Relaxed structures from a DFT study of the aqueous cleavage of the Si-O bond of Si(OH)3-OSi(OH)F2 (a cluster model of SiO2) by HF with H3O⁺; 3 further explicit waters, its parts already together

They can include metastable forms and fragments. Learned potentials proposed many of the starting structures.

The reactants' complex (3 F, 14 H, 9 O and 2 Si atoms, charge +1, singlet), relaxed in B3LYP-D4 in a continuum of water:
28
pbc="F F F"
O -2.797 -0.341 1.561
Si -1.702 0.553 2.301
F -1.593 2.007 1.619
F -2.204 0.865 3.78
O -0.231 -0.07 2.358
Si 1.065 -0.892 1.794
O 1.84 -1.614 3.025
O 0.626 -1.904 0.618
O 2.148 0.167 1.146
F -1.789 -1.728 -0.309
O 1.733 1.212 -1.204
O -1.294 -0.259 -2.15
O -0.707 2.134 -1.132
O 1.238 -0.794 -2.8
H -2.489 -0.929 0.802
H 1.366 -2.238 3.596
H -0.3 -1.89 0.25
H 2.68 0.731 1.73
H 1.566 -1.657 -2.493
H 1.636 0.43 -1.842
H 1.937 0.829 -0.287
H 0.819 1.651 -1.152
H -1.184 0.664 -1.774
H -1.539 -0.916 -1.342
H -0.908 2.927 -1.655
H -1.045 2.304 -0.234
H 1.513 -0.717 -3.729
H -0.385 -0.524 -2.477

The products' complex (3 F, 14 H, 9 O and 2 Si atoms, charge +1, singlet), relaxed in B3LYP-D4 in a continuum of water:
28
pbc="F F F"
O -1.837 0.333 -1.114
Si -0.832 0.93 -2.224
F -1.666 1.66 -3.373
F -0.168 -0.335 -2.954
O 0.269 1.971 -1.713
Si -0.683 1.034 2.455
O -1.818 1.371 1.332
O -0.236 2.428 3.142
O 0.499 0.168 1.773
F -1.31 0.056 3.56
O 0.453 -2.193 0.585
O -1.875 -2.33 -0.373
O 2.101 -1.507 -1.32
O 2.12 0.964 -0.109
H -1.883 0.748 -0.21
H -2.546 1.985 1.519
H 0.375 2.445 3.895
H 1.154 0.571 1.123
H 1.098 -2.002 -0.175
H 2.337 0.108 -0.55
H -0.502 -2.302 0.171
H 1.003 1.676 -1.103
H -1.986 -1.424 -0.743
H -1.963 -2.937 -1.125
H 1.641 -1.41 -2.172
H 2.866 -2.08 -1.493
H 0.432 -1.353 1.135
H 2.958 1.421 0.062

An intermediate (3 F, 14 H, 9 O and 2 Si atoms, charge +1, singlet), relaxed in B3LYP-D4 in a continuum of water:
28
pbc="F F F"
O 2.295 2.296 0.086
Si 1.125 3.066 0.869
F 0.944 4.549 0.297
F 1.612 3.298 2.375
O -0.295 2.346 0.819
Si -1.203 1.031 1.263
O -2.839 1.022 1.042
O -1.115 0.481 -0.533
O -0.34 -0.359 1.657
F -1.299 1.507 2.88
O -0.014 -2.483 0.283
O -2.116 -1.95 -1.188
O 2.141 -2.129 -1.137
O 1.316 0.455 -1.567
H 2.028 1.594 -0.573
H -3.35 1.236 1.836
H -0.206 0.457 -0.961
H -0.167 -0.478 2.604
H 0.832 -2.394 -0.272
H 1.689 -0.456 -1.485
H -0.802 -2.434 -0.343
H -1.584 -0.355 -0.791
H -2.975 -2.231 -0.83
H -2.14 -2.169 -2.135
H 2.224 -2.711 -1.911
H 2.968 -2.24 -0.638
H -0.096 -1.637 0.863
H 1.365 0.687 -2.508

An intermediate (3 F, 14 H, 9 O and 2 Si atoms, charge +1, singlet), relaxed in B3LYP-D4 in a continuum of water:
28
pbc="F F F"
O -0.213 0.09 -2.563
Si -1.233 0.736 -1.475
F -2.517 -0.223 -1.334
F -1.848 2.089 -2.067
O -0.464 0.92 -0.121
Si -0.632 1.307 1.564
O -2.067 2.106 1.274
O 0.873 2.097 1.471
O -0.622 -0.345 1.936
F -0.704 1.688 3.242
O 0.407 -2.149 0.486
O -1.515 -3.065 -0.96
O 1.97 -0.83 -1.19
O 2.646 1.432 -0.135
H -0.486 -0.105 -3.473
H -2.476 2.488 2.064
H 1.213 2.444 2.31
H -0.656 -0.555 2.882
H 1.057 -1.7 -0.139
H 3.489 1.346 0.347
H -0.354 -2.534 -0.083
H 1.887 1.716 0.56
H -2.176 -2.364 -1.086
H -1.995 -3.796 -0.538
H 1.316 -0.583 -1.887
H 2.683 -1.318 -1.634
H -0.005 -1.413 1.088
H 2.42 0.52 -0.539
